Relaxed structures from a DFT study of interstitial H near the interface of SiO2 on Si(110)

They can include metastable forms and reference structures, such as a clean host or a free molecule. Learned potentials proposed many of the starting structures, and made any amorphous part.

A periodic cell (H7O73Si152, net moment 1 μB), relaxed in r2SCAN:
232
Lattice="10.8886 0 0 0 11.5491 0 -0.1241 0.8352 31.0585" pbc="T T T"
Si 1.531 4.1 0.525
Si 1.506 0.318 0.601
Si 7.929 2.162 0.617
Si 7.966 6.082 0.633
Si 2.874 6.048 0.675
Si 1.443 7.9 0.665
Si 2.731 9.87 0.684
Si 6.635 0.21 0.826
Si 2.912 2.201 0.756
Si 6.676 4.135 0.84
Si 8.077 9.928 0.801
Si 6.695 8.037 0.852
Si 9.508 2.204 2.42
Si 0.039 4.115 2.423
Si 9.53 6.037 2.438
Si 0.016 0.302 2.479
Si 0.002 7.959 2.544
Si 9.55 9.91 2.613
Si 4.076 6.04 2.694
Si 4.001 9.882 2.67
Si 5.35 0.25 2.754
Si 4.054 2.206 2.78
Si 5.405 4.116 2.775
Si 5.391 7.991 2.768
Si 8.197 2.192 4.442
Si 8.196 6.03 4.44
Si 1.293 0.286 4.491
Si 1.29 4.127 4.468
Si 1.302 7.963 4.525
Si 2.632 9.905 4.547
Si 8.185 9.897 4.544
Si 6.827 0.271 4.561
Si 2.64 2.207 4.611
Si 6.839 4.115 4.592
Si 2.658 6.042 4.552
Si 6.844 7.96 4.586
Si 9.509 2.183 6.416
Si 10.853 4.114 6.422
Si 9.489 6.036 6.42
Si 4.082 9.924 6.4
Si -0.018 0.255 6.452
Si 5.438 0.298 6.463
Si 4.062 2.212 6.485
Si 5.433 4.134 6.486
Si 4.054 6.056 6.459
Si 5.431 7.982 6.469
Si 10.835 7.959 6.453
Si 9.501 9.893 6.482
Si 8.14 2.193 8.348
Si 1.368 0.232 8.371
Si 6.774 0.271 8.4
Si 2.711 2.169 8.404
Si 1.339 4.092 8.35
Si 6.778 4.122 8.407
Si 2.688 6.028 8.383
Si 8.125 6.055 8.355
Si 1.286 7.923 8.385
Si 6.758 7.981 8.418
H 3.77 8.423 8.401
Si 2.812 9.739 8.401
Si 8.133 9.894 8.398
Si 5.428 0.292 10.335
Si 4.058 2.206 10.332
Si 9.514 2.18 10.267
Si -0.026 4.114 10.273
Si 5.416 4.133 10.327
Si 9.493 6.038 10.279
Si 4.054 6.062 10.31
Si -0.036 7.962 10.329
Si 9.503 9.888 10.313
Si -0.006 11.797 10.295
Si 5.425 7.985 10.37
Si 4.083 9.919 10.403
Si 2.68 2.197 12.238
Si 8.152 2.188 12.198
Si 1.329 4.129 12.207
Si 6.788 4.117 12.24
Si 2.7 6.049 12.231
Si 8.151 6.04 12.216
Si 8.16 9.89 12.243
Si 1.327 11.816 12.245
Si 6.796 11.809 12.244
Si 1.336 7.973 12.261
Si 6.798 7.971 12.286
Si 2.692 9.904 12.299
Si 4.069 2.179 14.134
Si 9.522 2.192 14.107
Si -0.021 4.119 14.135
Si 4.085 6.063 14.137
Si 9.506 6.053 14.133
Si 5.414 4.107 14.158
Si -0.018 7.973 14.199
Si 5.422 7.988 14.216
Si 4.042 9.899 14.241
Si 9.501 9.889 14.178
Si -0.024 11.815 14.174
Si 5.42 11.819 14.155
Si 8.209 2.198 16.037
Si 1.461 4.102 15.967
Si 8.075 6.048 15.997
Si 2.719 6.062 16.036
Si 2.772 2.16 16.078
Si 6.783 4.092 16.068
Si 8.08 9.903 16.061
Si 1.325 11.845 16.115
Si 6.784 11.852 16.067
Si 1.303 7.963 16.166
Si 6.708 7.985 16.199
Si 2.672 9.895 16.192
Si 9.502 5.936 17.819
Si 9.632 2.326 17.939
Si 0.173 4.189 17.866
Si 4.12 2.178 18.024
Si 5.453 4.108 18.025
Si 4.029 5.984 17.976
Si 10.684 7.958 18.017
Si 9.419 9.957 17.965
Si 5.459 11.795 18.012
Si -0.048 11.817 18.051
Si 5.287 7.935 18.164
Si 3.993 9.972 18.175
O 8.586 2.76 19.144
O 8.588 5.515 19.137
H 3.213 2.185 19.212
O 0.998 4.332 19.304
O 3.085 5.95 19.325
O 6.435 11.708 19.338
O 6.367 4.133 19.408
O 8.535 10.081 19.359
O 0.863 11.604 19.409
O 6.097 7.662 19.594
O 3.135 10.283 19.563
Si 7.954 4.14 19.721
Si 1.899 5.328 20.219
Si 0.279 7.92 20.305
Si 7.435 10.842 20.262
Si 1.768 10.658 20.367
O 1.026 6.558 20.802
O 1.06 9.264 20.769
H 9.84 7.946 20.947
Si 6.109 8.179 21.121
O 6.659 9.701 21.108
O 8.294 4.126 21.275
O 8.1 11.882 21.305
O 2.504 4.507 21.459
O 1.96 11.462 21.744
O 4.625 8.214 21.784
O 6.982 7.198 22.093
O 3.114 2.098 22.377
O 4.962 3.985 22.361
Si 3.367 3.689 22.524
Si 8.741 4.602 22.732
Si 7.713 0.834 22.795
O 6.62 2.017 22.787
O 9.197 6.164 22.803
Si 2.096 0.98 22.949
O 9.984 3.724 23.244
Si 8.104 7.27 23.277
O 0.724 1.695 23.427
Si 6.095 3.417 23.387
Si 4.445 8.335 23.391
O 8.418 8.865 23.443
O 9.046 1.28 23.563
O 7.382 4.377 23.608
O 7.026 11.169 23.578
O 3.199 9.272 23.763
Si 10.226 2.293 23.967
O 4.129 6.858 24
O 5.819 8.928 24.028
O 2.943 4.057 24.054
Si 7.23 9.711 24.196
O 2.693 11.773 24.255
H 0.361 9.213 24.614
O 0.782 10.075 24.61
O 5.35 3.272 24.829
O 7.829 6.848 24.839
Si 2.381 10.261 24.754
Si 3.902 3.798 25.345
Si 3.617 6.695 25.534
O 10.14 2.535 25.575
O 2.013 6.961 25.626
O 7.597 9.914 25.758
O 10.296 7.163 25.906
O 9.086 4.885 26.123
O 4.007 5.231 26.102
Si 8.818 6.479 26.072
H 6.703 0.709 26.282
O 3.263 2.678 26.301
O 2.855 10.013 26.289
O 4.377 7.845 26.366
Si 9.472 3.438 26.74
Si 0.815 7.028 26.707
Si 6.776 10.886 26.781
O 5.303 10.287 26.954
Si 4.072 9.277 27.06
O 8.13 2.799 27.398
O 8.145 7.041 27.426
O 1.372 1.294 27.568
O 0.888 5.736 27.647
Si 2.65 2.266 27.725
O 1.024 8.286 27.685
O 10.477 3.576 28.006
O 7.478 10.854 28.238
O 9.863 12.015 28.34
O 2.179 3.612 28.502
O 9.691 9.411 28.493
O 3.739 1.467 28.621
Si 0.801 4.453 28.602
O 3.858 8.899 28.623
O 7.371 4.951 28.699
Si 0.54 12.112 28.741
O 5.927 2.832 28.84
Si 7.449 3.353 28.761
Si 7.417 6.55 28.776
Si 0.365 9.168 28.849
O 5.91 7.144 28.854
O 1.115 10.604 28.915
Si 8.935 10.792 28.881
Si 4.762 7.995 29.625
Si 4.808 2.045 29.686
O 8.3 2.912 30.082
O 0.566 4.875 30.146
O 8.297 6.979 30.082
O 0.671 1.326 30.167
O 0.48 8.496 30.313
O 3.766 6.995 30.425
O 5.534 0.882 30.541
O 8.863 10.875 30.489
O 5.518 8.997 30.64
H 3.539 10.707 30.593
O 4.015 3.027 30.699
H 5.589 5.034 30.77

A periodic cell (H7O73Si152, charge +1), relaxed in r2SCAN:
232
Lattice="10.8886 0 0 0 11.5491 0 -0.1241 0.8352 31.0585" pbc="T T T"
Si 1.536 4.097 0.512
Si 1.516 0.318 0.585
Si 7.939 2.157 0.603
Si 7.973 6.081 0.619
Si 2.922 2.201 0.743
Si 2.877 6.047 0.663
Si 1.449 7.899 0.651
Si 2.736 9.869 0.679
Si 6.644 0.207 0.813
Si 6.688 4.133 0.825
Si 6.706 8.037 0.832
Si 8.088 9.927 0.783
Si 9.517 2.199 2.41
Si 0.044 4.112 2.411
Si 9.537 6.038 2.424
Si 0.03 0.299 2.468
Si 0.009 7.958 2.533
Si 9.561 9.91 2.596
Si 5.362 0.248 2.742
Si 4.084 6.038 2.681
Si 5.391 7.994 2.741
Si 4.005 9.886 2.669
Si 4.072 2.206 2.764
Si 5.416 4.118 2.758
Si 8.2 2.194 4.427
Si 1.307 4.117 4.445
Si 8.204 6.033 4.428
Si 1.314 0.288 4.476
Si 2.664 6.039 4.536
Si 1.315 7.963 4.509
Si 8.197 9.906 4.528
Si 6.829 0.272 4.555
Si 2.66 2.204 4.591
Si 6.848 4.116 4.575
Si 6.852 7.97 4.55
Si 2.647 9.899 4.555
Si -0.002 0.291 6.427
Si 9.506 2.194 6.4
Si -0.008 4.106 6.399
Si 4.057 6.02 6.445
Si 9.543 6.031 6.375
Si -0.013 7.967 6.45
Si 5.39 7.968 6.408
Si 9.552 9.913 6.44
Si 5.435 0.282 6.456
Si 4.059 2.201 6.48
Si 5.444 4.113 6.467
Si 4.055 9.916 6.454
Si 6.995 7.971 8.087
Si 8.145 2.196 8.343
Si 1.337 4.118 8.348
Si 8.204 5.986 8.315
Si 1.344 0.276 8.371
Si 6.767 0.279 8.387
Si 2.709 2.199 8.401
Si 6.771 4.114 8.395
Si 2.7 6.046 8.37
Si 1.342 7.968 8.381
Si 2.7 9.893 8.387
Si 8.201 9.955 8.36
H 6.29 7.949 9.514
Si 5.43 0.279 10.329
Si 4.053 2.197 10.328
Si 9.497 2.193 10.274
Si -0.031 4.122 10.277
Si 5.432 4.114 10.336
Si 4.005 5.989 10.331
Si 9.502 6.057 10.282
Si -0.012 7.969 10.315
Si 9.509 9.884 10.316
Si -0.026 11.818 10.301
Si 4.004 9.953 10.354
Si 5.197 7.972 10.667
Si 2.677 2.195 12.242
Si 8.141 2.191 12.205
Si 1.307 4.115 12.221
Si 8.136 6.042 12.211
Si 8.149 9.903 12.242
Si 6.78 11.814 12.249
Si 6.78 4.117 12.258
Si 2.666 6.037 12.265
Si 1.32 7.972 12.27
Si 2.669 9.906 12.304
Si 1.308 11.824 12.25
Si 6.792 7.981 12.385
Si 4.057 2.179 14.143
Si 9.503 2.189 14.117
Si -0.042 4.115 14.146
Si 9.49 6.056 14.134
Si 5.402 4.106 14.174
Si 4.069 6.058 14.16
Si -0.033 7.973 14.208
Si 4.024 9.907 14.248
Si 9.489 9.889 14.183
Si -0.037 11.816 14.185
Si 5.409 11.821 14.164
Si 5.393 7.99 14.284
Si 8.195 2.196 16.048
Si 1.442 4.099 15.977
Si 8.064 6.045 16.002
Si 2.758 2.16 16.086
Si 6.77 4.091 16.083
Si 2.697 6.058 16.051
Si 8.069 9.905 16.069
Si 1.309 11.847 16.127
Si 6.771 11.851 16.076
Si 1.288 7.964 16.177
Si 6.705 7.984 16.239
Si 2.654 9.897 16.199
Si 9.492 5.935 17.824
Si 0.16 4.186 17.881
Si 4.104 2.176 18.035
Si 9.618 2.325 17.952
Si 5.435 4.108 18.042
Si 4.013 5.984 17.99
Si 10.672 7.957 18.029
Si 9.41 9.956 17.973
Si 5.445 11.794 18.022
Si -0.062 11.817 18.066
Si 5.275 7.933 18.186
Si 3.983 9.97 18.183
O 8.56 2.761 19.141
O 8.561 5.517 19.126
H 3.19 2.178 19.216
O 0.991 4.33 19.311
O 3.064 5.959 19.33
O 6.427 11.709 19.338
O 6.348 4.134 19.421
O 8.517 10.075 19.356
O 0.853 11.602 19.416
O 6.084 7.656 19.608
O 3.119 10.279 19.561
Si 7.937 4.143 19.729
Si 1.887 5.328 20.233
Si 0.266 7.919 20.322
Si 7.425 10.842 20.268
Si 1.76 10.657 20.378
O 1.007 6.553 20.812
O 1.05 9.263 20.777
H 9.823 7.95 20.952
Si 6.098 8.18 21.135
O 6.646 9.703 21.108
O 8.302 4.134 21.274
O 8.098 11.883 21.301
O 2.503 4.506 21.463
O 1.963 11.464 21.747
O 4.612 8.219 21.789
O 6.973 7.2 22.1
O 3.122 2.099 22.375
O 4.965 3.991 22.36
Si 3.372 3.689 22.528
Si 8.745 4.611 22.735
Si 7.715 0.841 22.792
O 6.626 2.026 22.776
O 9.196 6.174 22.8
Si 2.102 0.984 22.952
O 9.99 3.733 23.242
Si 8.101 7.276 23.28
O 0.73 1.703 23.419
Si 6.099 3.422 23.384
Si 4.436 8.341 23.398
O 8.411 8.871 23.442
O 9.051 1.287 23.553
O 7.386 4.383 23.606
O 7.027 11.178 23.576
O 3.186 9.272 23.769
Si 10.231 2.299 23.96
O 4.133 6.861 24.003
O 5.811 8.941 24.027
O 2.948 4.057 24.057
Si 7.224 9.72 24.196
O 2.694 11.776 24.259
H 0.345 9.232 24.634
O 0.773 10.09 24.618
O 5.358 3.273 24.827
O 7.831 6.851 24.84
Si 2.374 10.266 24.76
Si 3.911 3.8 25.345
Si 3.623 6.695 25.535
O 10.148 2.536 25.569
O 2.019 6.957 25.626
O 7.588 9.921 25.759
O 10.302 7.167 25.902
O 9.094 4.887 26.119
O 4.017 5.232 26.104
Si 8.825 6.481 26.067
H 6.692 0.716 26.285
O 3.274 2.679 26.302
O 2.852 10.016 26.294
O 4.38 7.848 26.368
Si 9.478 3.439 26.731
Si 0.82 7.026 26.703
Si 6.769 10.892 26.782
O 5.299 10.291 26.97
Si 4.069 9.278 27.061
O 8.136 2.799 27.387
O 8.153 7.04 27.423
O 1.38 1.292 27.561
O 0.889 5.736 27.648
Si 2.655 2.266 27.72
O 1.03 8.284 27.683
O 10.48 3.571 28.002
O 7.479 10.862 28.238
O 9.869 12.017 28.331
O 2.182 3.608 28.504
O 9.694 9.412 28.485
O 3.741 1.465 28.622
Si 0.804 4.45 28.594
O 3.853 8.893 28.624
O 7.381 4.949 28.705
Si 0.545 12.111 28.731
O 5.937 2.827 28.837
Si 7.457 3.35 28.75
Si 7.425 6.548 28.767
Si 0.367 9.168 28.841
O 5.917 7.14 28.852
O 1.118 10.604 28.918
Si 8.941 10.794 28.868
Si 4.767 7.992 29.615
Si 4.815 2.043 29.678
O 8.31 2.905 30.073
O 0.567 4.871 30.142
O 8.306 6.981 30.074
O 0.675 1.327 30.16
O 0.478 8.497 30.309
O 3.78 6.989 30.426
O 5.536 0.879 30.539
O 8.877 10.876 30.48
O 5.524 8.997 30.63
H 3.561 10.701 30.603
O 4.028 3.029 30.696
H 5.596 5.032 30.761

A periodic cell (H7O73Si152, net moment 1 μB), relaxed in r2SCAN:
232
Lattice="10.8886 0 0 0 11.5491 0 -0.1241 0.8352 31.0585" pbc="T T T"
Si 1.508 4.091 0.523
Si 1.483 0.315 0.595
Si 7.896 2.152 0.608
Si 7.935 6.075 0.628
Si 2.851 6.041 0.669
Si 1.42 7.894 0.661
Si 2.705 9.866 0.685
Si 6.607 0.201 0.82
Si 2.893 2.195 0.754
Si 6.646 4.128 0.83
Si 6.667 8.036 0.82
Si 8.055 9.924 0.795
Si 9.468 2.192 2.408
Si -0.001 4.097 2.41
Si 9.501 6.03 2.434
Si 10.871 0.301 2.467
Si 10.861 7.951 2.538
Si 9.525 9.904 2.61
Si 4.051 6.031 2.684
Si 5.357 7.991 2.726
Si 3.971 9.885 2.673
Si 5.33 0.244 2.753
Si 4.036 2.2 2.778
Si 5.385 4.112 2.771
Si 8.177 2.188 4.442
Si 1.247 4.1 4.445
Si 8.181 6.027 4.45
Si 1.256 0.296 4.478
Si 2.598 6.012 4.514
Si 1.276 7.958 4.515
Si 6.835 7.966 4.519
Si 2.584 9.914 4.538
Si 6.805 0.268 4.564
Si 2.624 2.2 4.608
Si 6.825 4.112 4.585
Si 8.173 9.902 4.554
Si 5.186 7.958 6.159
Si 9.493 2.191 6.416
Si 10.847 4.12 6.423
Si 3.983 5.986 6.405
Si 9.497 6.049 6.42
Si 3.988 9.941 6.417
Si 5.425 0.27 6.47
Si 10.855 0.274 6.452
Si 4.054 2.199 6.485
Si 5.433 4.12 6.48
Si 10.855 7.965 6.469
Si 9.509 9.894 6.484
H 5.994 7.971 7.541
Si 1.357 0.275 8.376
Si 6.773 0.278 8.404
Si 2.713 2.203 8.408
Si 8.141 2.202 8.355
Si 1.347 4.124 8.353
Si 6.776 4.127 8.41
Si 8.198 6.004 8.392
Si 2.712 6.051 8.384
Si 1.351 7.971 8.388
Si 2.715 9.891 8.403
Si 8.206 9.957 8.439
Si 7.061 7.982 8.802
Si 0.023 0.293 10.326
Si 5.432 0.278 10.335
Si 4.07 2.204 10.334
Si 9.523 2.201 10.278
Si 0.013 4.115 10.3
Si 5.434 4.126 10.34
Si 9.547 6.038 10.309
Si 4.078 6.052 10.312
Si 0.005 7.977 10.326
Si 4.076 9.902 10.339
Si 9.562 9.922 10.345
Si 5.434 7.978 10.452
Si 8.163 2.199 12.205
Si 1.368 4.128 12.226
Si 2.724 6.058 12.237
Si 8.169 6.056 12.223
Si 6.809 11.816 12.243
Si 2.72 2.204 12.26
Si 6.81 4.13 12.252
Si 1.361 7.982 12.265
Si 6.813 7.986 12.343
Si 2.725 9.904 12.28
Si 8.181 9.902 12.252
Si 1.369 11.831 12.258
Si 9.541 2.197 14.108
Si -0.002 4.126 14.14
Si 4.107 6.074 14.147
Si 9.523 6.062 14.14
Si 4.104 2.188 14.151
Si 5.439 4.12 14.169
Si 0.001 7.981 14.202
Si 4.062 9.908 14.239
Si 9.523 9.899 14.187
Si 0.002 11.822 14.179
Si 5.445 11.824 14.164
Si 5.44 7.999 14.264
Si 8.23 2.204 16.041
Si 1.478 4.107 15.973
Si 2.732 6.067 16.038
Si 8.097 6.057 16.009
Si 2.793 2.167 16.087
Si 6.808 4.101 16.076
Si 8.104 9.911 16.073
Si 1.342 11.854 16.124
Si 6.807 11.857 16.074
Si 1.322 7.972 16.169
Si 6.734 7.994 16.231
Si 2.688 9.904 16.188
Si 9.523 5.943 17.829
Si 9.648 2.333 17.946
Si 0.19 4.193 17.872
Si 4.139 2.185 18.032
Si 5.471 4.116 18.029
Si 4.044 5.989 17.977
Si 10.704 7.965 18.022
Si 9.439 9.963 17.976
Si 5.476 11.799 18.015
Si -0.032 11.826 18.059
Si 5.303 7.94 18.174
Si 4.009 9.977 18.174
O 8.6 2.767 19.149
O 8.611 5.522 19.148
H 3.235 2.191 19.222
O 1.014 4.336 19.31
O 3.101 5.956 19.326
O 6.448 11.707 19.343
O 6.383 4.146 19.412
O 8.55 10.081 19.368
O 0.878 11.615 19.417
O 6.102 7.658 19.608
O 3.147 10.287 19.559
Si 7.969 4.148 19.727
Si 1.915 5.335 20.221
Si 0.296 7.925 20.309
Si 7.447 10.84 20.268
Si 1.784 10.664 20.37
O 1.043 6.564 20.807
O 1.075 9.27 20.775
H 9.857 7.95 20.952
Si 6.11 8.181 21.13
O 6.669 9.7 21.114
O 8.302 4.129 21.283
O 8.107 11.881 21.313
O 2.519 4.513 21.461
O 1.977 11.466 21.748
O 4.622 8.223 21.785
O 6.975 7.198 22.105
O 3.123 2.103 22.381
O 4.972 3.989 22.368
Si 3.377 3.694 22.527
Si 8.747 4.604 22.741
Si 7.717 0.834 22.8
O 6.622 2.015 22.794
O 9.195 6.168 22.815
Si 2.105 0.985 22.95
O 9.993 3.729 23.25
Si 8.097 7.269 23.288
O 0.73 1.698 23.426
Si 6.101 3.416 23.394
Si 4.436 8.339 23.392
O 8.412 8.863 23.459
O 9.051 1.283 23.565
O 7.391 4.371 23.618
O 7.031 11.171 23.586
O 3.187 9.274 23.762
Si 10.232 2.295 23.969
O 4.117 6.859 23.994
O 5.808 8.935 24.031
O 2.947 4.061 24.055
Si 7.221 9.712 24.206
O 2.696 11.778 24.259
H 0.346 9.231 24.596
O 0.771 10.091 24.599
O 5.352 3.273 24.836
O 7.811 6.841 24.845
Si 2.371 10.266 24.75
Si 3.902 3.799 25.347
Si 3.607 6.695 25.527
O 10.14 2.533 25.577
O 2.002 6.955 25.624
O 7.576 9.913 25.77
O 10.281 7.154 25.901
O 9.071 4.877 26.124
O 4.004 5.234 26.102
Si 8.804 6.471 26.074
H 6.674 0.707 26.285
O 3.256 2.679 26.299
O 2.837 10.013 26.286
O 4.367 7.85 26.352
Si 9.459 3.43 26.739
Si 0.8 7.022 26.702
Si 6.754 10.886 26.79
O 5.283 10.285 26.973
Si 4.051 9.273 27.056
O 8.117 2.787 27.391
O 8.132 7.031 27.428
O 1.356 1.292 27.556
O 0.873 5.732 27.644
Si 2.634 2.263 27.717
O 1.002 8.284 27.677
O 10.459 3.571 28.008
O 7.46 10.863 28.245
O 9.848 12.014 28.336
O 2.163 3.608 28.497
O 9.671 9.412 28.491
O 3.718 1.459 28.616
Si 0.785 4.448 28.598
O 3.822 8.876 28.611
O 7.352 4.937 28.692
Si 0.526 12.11 28.732
O 5.91 2.815 28.836
Si 7.431 3.338 28.754
Si 7.394 6.535 28.769
O 5.881 7.119 28.837
Si 0.346 9.165 28.842
O 1.098 10.601 28.908
Si 8.92 10.794 28.882
Si 4.739 7.979 29.606
Si 4.786 2.034 29.682
O 8.28 2.899 30.077
O 0.548 4.869 30.142
O 8.268 6.968 30.078
O 0.66 1.326 30.157
O 0.462 8.493 30.306
O 3.75 6.989 30.425
O 5.503 0.867 30.539
O 8.852 10.877 30.491
O 5.513 8.996 30.593
H 3.52 10.694 30.6
O 3.994 3.019 30.694
H 5.557 5.032 30.763

A periodic cell (H7O73Si152, net moment 1 μB), relaxed in r2SCAN:
232
Lattice="10.8886 0 0 0 11.5491 0 -0.1241 0.8352 31.0585" pbc="T T T"
Si 1.529 4.095 0.525
Si 1.508 0.312 0.605
Si 7.935 2.153 0.615
Si 7.963 6.081 0.63
Si 2.875 6.041 0.671
Si 1.446 7.894 0.665
Si 2.732 9.865 0.698
Si 6.636 0.206 0.828
Si 2.913 2.197 0.758
Si 6.683 4.127 0.836
Si 6.693 8.034 0.85
Si 8.077 9.922 0.8
Si 9.51 2.196 2.422
Si 0.027 4.119 2.416
Si 9.52 6.041 2.437
Si 0.018 0.292 2.484
Si 0.003 7.952 2.541
Si 9.547 9.904 2.615
Si 4.09 6.029 2.682
Si 4.003 9.881 2.686
Si 5.355 0.246 2.759
Si 4.056 2.204 2.781
Si 5.414 4.109 2.77
Si 5.391 7.989 2.768
Si 8.19 2.195 4.439
Si 1.278 4.135 4.45
Si 8.196 6.035 4.447
Si 1.297 0.277 4.496
Si 2.675 6.027 4.534
Si 1.334 7.943 4.501
Si 6.827 0.271 4.574
Si 2.613 2.219 4.59
Si 6.841 4.118 4.59
Si 6.836 7.962 4.591
Si 2.644 9.893 4.57
Si 8.184 9.892 4.552
Si -0.024 0.268 6.45
Si 5.362 0.316 6.421
Si 9.504 2.184 6.404
Si 10.853 4.118 6.414
Si 4.066 6.043 6.45
Si 9.503 6.043 6.418
Si 0.017 7.929 6.441
Si 9.579 9.85 6.434
Si 4.019 2.233 6.466
Si 5.438 4.122 6.482
Si 5.432 7.974 6.48
Si 4.057 9.896 6.466
Si 8.156 2.255 8.346
Si 1.333 4.123 8.35
Si 1.348 0.268 8.373
Si 6.511 0.628 8.399
Si 2.694 2.202 8.404
Si 6.777 4.134 8.408
Si 2.718 6.038 8.382
Si 8.144 6.035 8.355
Si 6.757 7.907 8.419
Si 1.361 7.96 8.386
Si 8.397 9.538 8.399
Si 2.712 9.892 8.4
H 7.46 10.858 8.406
Si 9.506 2.182 10.277
Si -0.027 4.117 10.279
Si 5.421 4.123 10.333
Si 4.065 6.048 10.317
Si 9.506 6.045 10.28
Si 0.032 7.932 10.34
Si 4.056 9.894 10.338
Si -0.015 11.811 10.298
Si 5.352 0.311 10.377
Si 4.015 2.229 10.352
Si 5.424 7.978 10.357
Si 9.581 9.845 10.363
Si 8.144 2.192 12.201
Si 1.317 4.137 12.222
Si 6.789 4.122 12.245
Si 2.717 6.034 12.246
Si 8.151 6.046 12.21
Si 8.158 9.886 12.236
Si 1.329 11.809 12.24
Si 6.795 11.81 12.232
Si 2.653 2.208 12.259
Si 1.368 7.953 12.282
Si 6.79 7.974 12.28
Si 2.704 9.893 12.275
Si 4.069 2.177 14.134
Si 9.521 2.187 14.104
Si -0.034 4.125 14.141
Si 4.096 6.053 14.147
Si 9.496 6.058 14.133
Si 5.423 11.816 14.15
Si 5.421 4.1 14.164
Si -0.015 7.967 14.2
Si 5.421 7.986 14.214
Si 4.044 9.898 14.225
Si 9.501 9.883 14.174
Si -0.023 11.808 14.169
Si 8.213 2.19 16.037
Si 1.46 4.099 15.966
Si 8.072 6.047 15.999
Si 2.718 6.057 16.037
Si 2.772 2.156 16.078
Si 6.789 4.084 16.071
Si 8.082 9.898 16.059
Si 1.324 11.84 16.112
Si 6.785 11.846 16.063
Si 1.304 7.96 16.166
Si 6.707 7.982 16.198
Si 2.674 9.892 16.179
Si 9.503 5.933 17.818
Si 9.635 2.321 17.938
Si 0.174 4.185 17.866
Si 4.119 2.173 18.024
Si 5.455 4.102 18.026
Si 4.029 5.977 17.977
Si 10.686 7.954 18.017
Si 9.421 9.952 17.963
Si -0.048 11.813 18.049
Si 5.459 11.79 18.008
Si 5.285 7.931 18.162
Si 3.993 9.966 18.166
O 8.586 2.755 19.141
O 8.589 5.51 19.136
H 3.215 2.177 19.214
O 0.998 4.328 19.305
O 3.088 5.944 19.326
O 6.434 11.702 19.334
O 6.368 4.128 19.409
O 8.534 10.075 19.355
O 0.861 11.599 19.408
O 6.097 7.659 19.591
O 3.13 10.275 19.552
Si 7.955 4.135 19.72
Si 1.9 5.324 20.22
Si 0.28 7.915 20.305
Si 7.435 10.837 20.258
Si 1.769 10.653 20.364
O 1.028 6.553 20.803
O 1.061 9.26 20.77
H 9.841 7.941 20.947
Si 6.11 8.174 21.118
O 6.659 9.697 21.105
O 8.298 4.12 21.274
O 8.1 11.878 21.301
O 2.505 4.501 21.459
O 1.967 11.458 21.739
O 4.625 8.209 21.782
O 6.983 7.194 22.089
O 3.118 2.094 22.376
O 4.964 3.982 22.36
Si 3.37 3.684 22.524
Si 8.744 4.597 22.73
Si 7.714 0.83 22.791
O 6.621 2.012 22.784
O 9.198 6.16 22.801
Si 2.1 0.974 22.945
O 9.989 3.721 23.243
Si 8.105 7.265 23.275
O 0.727 1.689 23.422
Si 6.098 3.412 23.385
Si 4.447 8.33 23.389
O 8.419 8.86 23.44
O 9.048 1.277 23.557
O 7.386 4.371 23.607
O 7.029 11.165 23.575
O 3.2 9.267 23.762
Si 10.229 2.289 23.964
O 4.132 6.854 23.999
O 5.82 8.925 24.026
O 2.946 4.052 24.053
Si 7.232 9.707 24.194
O 2.695 11.767 24.252
H 0.361 9.21 24.622
O 0.783 10.071 24.61
O 5.354 3.267 24.828
O 7.83 6.843 24.837
Si 2.383 10.256 24.753
Si 3.905 3.792 25.344
Si 3.619 6.69 25.532
O 10.142 2.529 25.572
O 2.015 6.954 25.624
O 7.599 9.909 25.756
O 10.298 7.159 25.904
O 9.089 4.88 26.121
O 4.011 5.226 26.101
Si 8.82 6.475 26.07
O 3.267 2.672 26.3
O 2.858 10.009 26.287
H 6.707 12.253 26.282
O 4.379 7.84 26.365
Si 9.474 3.433 26.737
Si 0.817 7.023 26.704
Si 6.779 10.88 26.78
O 5.306 10.282 26.953
Si 4.074 9.272 27.059
O 8.132 2.795 27.395
O 8.146 7.035 27.424
O 1.375 1.291 27.568
O 0.888 5.733 27.648
Si 2.653 2.262 27.724
O 1.027 8.284 27.68
O 10.48 3.57 28.003
O 7.482 10.848 28.237
O 9.867 12.01 28.342
O 2.183 3.609 28.499
O 9.696 9.406 28.495
O 3.743 1.463 28.62
Si 0.803 4.448 28.6
O 3.859 8.894 28.622
O 7.376 4.946 28.702
Si 0.544 12.107 28.742
O 5.931 2.826 28.843
Si 7.452 3.347 28.761
Si 7.42 6.545 28.776
Si 0.371 9.163 28.847
O 5.913 7.14 28.855
O 1.121 10.6 28.914
Si 8.939 10.787 28.882
Si 4.761 7.989 29.623
Si 4.808 2.042 29.687
O 8.306 2.902 30.08
O 0.567 4.868 30.144
O 8.3 6.977 30.081
O 0.676 1.319 30.17
O 0.489 8.49 30.309
O 3.763 6.986 30.417
O 5.532 0.878 30.546
O 8.865 10.871 30.49
O 5.51 8.99 30.643
H 3.548 10.7 30.613
O 4.012 3.024 30.697
H 5.594 5.024 30.768
